Relaxed structures: P6/mmm HfB2(0001) on R-3 CaSnO3(01-12)

4 cells of HfB2(0001) on 1 of CaSnO3(01-12), with [1-100] along [2-1-10]; the film is strained by +1.4% and −4.3% in the plane and +1.1% along its normal. The learned potential PET-MAD placed the film on the substrate, for up to three pairs of terminations. DFT then relaxed up to 6 Å on each side of the interface, with the rest of the substrate held and the rest of the film rigid, and the same atoms of each slab alone.

The interface (32 B, 10 Ca, 16 Hf, 30 O and 10 Sn atoms), relaxed in r2SCAN+rVV10:
98
Lattice="5.5036 0 0 0 5.9958 0 0 0 48" pbc="T T F"
O 0.618 4.533 7.387
O 1.688 1.416 7.662
Ca 2.605 3.558 7.667
Sn 0.044 0.306 8.037
O 4.342 1.908 8.462
O 3.803 5.287 8.72
Sn 2.728 0.902 9.419
Ca 5.462 3.626 9.534
O 0.954 5.937 9.848
O 2.104 2.862 9.969
O 3.431 0.979 11.357
O 4.548 3.858 11.637
Ca 5.483 0.103 11.84
Sn 2.749 2.901 11.918
O 1.628 4.468 12.615
O 1.124 1.834 12.79
Sn 0 3.411 13.477
Ca 2.752 0.2 13.61
O 3.713 2.445 13.768
O 4.838 5.351 14.027
O 0.666 3.477 15.419
O 1.79 0.387 15.678
Ca 2.752 2.633 15.836
Sn 0 5.417 15.97
O 4.379 0.999 16.657
O 3.876 4.36 16.832
Sn 2.752 5.937 17.519
Ca 0 2.726 17.652
O 0.962 4.971 17.81
O 2.086 1.881 18.069
O 3.418 0.007 19.461
O 4.542 2.913 19.72
Ca 0 5.158 19.878
Sn 2.752 1.947 20.012
O 1.628 3.524 20.698
O 1.124 0.89 20.874
Sn 0.003 2.477 21.566
Ca 2.756 5.231 21.698
O 3.738 1.471 21.799
O 4.856 4.42 22.148
O 0.622 2.471 23.512
Ca 2.72 1.683 23.728
O 1.8 5.599 23.768
Sn 5.501 4.561 24.114
O 4.207 0.121 24.841
O 3.739 3.357 24.801
Ca 5.301 1.903 25.633
Sn 2.641 4.866 25.649
O 1.21 1.028 27.349
O 5.037 3.855 27.407
Hf 2.967 0.936 28.59
Hf 3.225 3.938 28.601
Hf 0.337 5.437 28.556
Hf 0.35 2.443 28.704
B 4.955 0.932 30.34
B 2.19 2.442 30.336
B 4.028 2.439 30.334
B 1.261 3.949 30.332
B 2.185 5.438 30.323
B 4.029 5.438 30.321
B 1.282 0.932 30.386
B 4.935 3.949 30.391
Hf 3.109 0.941 32.101
Hf 0.357 2.441 32.108
Hf 3.109 3.94 32.097
Hf 0.356 5.439 32.112
B 1.279 0.942 33.848
B 4.939 0.942 33.848
B 2.187 2.441 33.848
B 4.031 2.441 33.848
B 1.279 3.939 33.848
B 4.939 3.94 33.848
B 2.187 5.439 33.848
B 4.031 5.439 33.848
Hf 3.108 0.942 35.604
Hf 0.357 2.441 35.604
Hf 3.108 3.94 35.604
Hf 0.357 5.439 35.604
B 1.279 0.94 37.34
B 4.938 0.94 37.339
B 2.187 2.439 37.339
B 4.031 2.439 37.34
B 1.279 3.938 37.34
B 4.938 3.938 37.339
B 2.187 5.437 37.339
B 4.031 5.437 37.34
Hf 3.107 0.941 39.095
Hf 0.356 2.44 39.095
Hf 3.107 3.939 39.095
Hf 0.356 5.438 39.095
B 1.286 0.938 40.73
B 4.935 0.94 40.733
B 2.183 2.439 40.733
B 4.038 2.437 40.73
B 1.286 3.936 40.73
B 4.935 3.938 40.733
B 2.183 5.437 40.733
B 4.038 5.435 40.73

The strained slab of P6/mmm HfB2(0001) alone (32 B and 16 Hf atoms), relaxed in r2SCAN+rVV10:
48
Lattice="5.5036 0 0 0 5.9958 0 0 0 25.6" pbc="T T F"
Hf 3.3 1.06 6.76
Hf 0.548 2.559 6.76
Hf 3.3 4.058 6.76
Hf 0.548 5.557 6.76
B 1.468 1.06 8.454
B 5.132 1.061 8.454
B 2.38 2.559 8.454
B 4.22 2.559 8.454
B 1.468 4.059 8.454
B 5.132 4.058 8.454
B 2.38 5.557 8.454
B 4.22 5.557 8.454
Hf 3.3 1.06 10.207
Hf 0.548 2.559 10.207
Hf 3.3 4.058 10.207
Hf 0.548 5.557 10.207
B 1.47 1.06 11.953
B 5.13 1.061 11.953
B 2.378 2.559 11.953
B 4.222 2.559 11.953
B 1.47 4.058 11.953
B 5.13 4.059 11.953
B 2.378 5.557 11.953
B 4.222 5.557 11.953
Hf 3.299 1.061 13.71
Hf 0.548 2.56 13.71
Hf 3.299 4.059 13.71
Hf 0.548 5.558 13.71
B 1.47 1.058 15.446
B 5.129 1.059 15.445
B 2.378 2.558 15.445
B 4.222 2.557 15.446
B 1.47 4.056 15.446
B 5.129 4.057 15.445
B 2.378 5.556 15.445
B 4.222 5.555 15.446
Hf 3.298 1.06 17.201
Hf 0.547 2.558 17.201
Hf 3.298 4.057 17.201
Hf 0.547 5.556 17.201
B 1.477 1.057 18.836
B 5.126 1.059 18.839
B 2.374 2.558 18.839
B 4.229 2.556 18.836
B 1.477 4.055 18.836
B 5.126 4.057 18.839
B 2.374 5.556 18.839
B 4.229 5.554 18.836
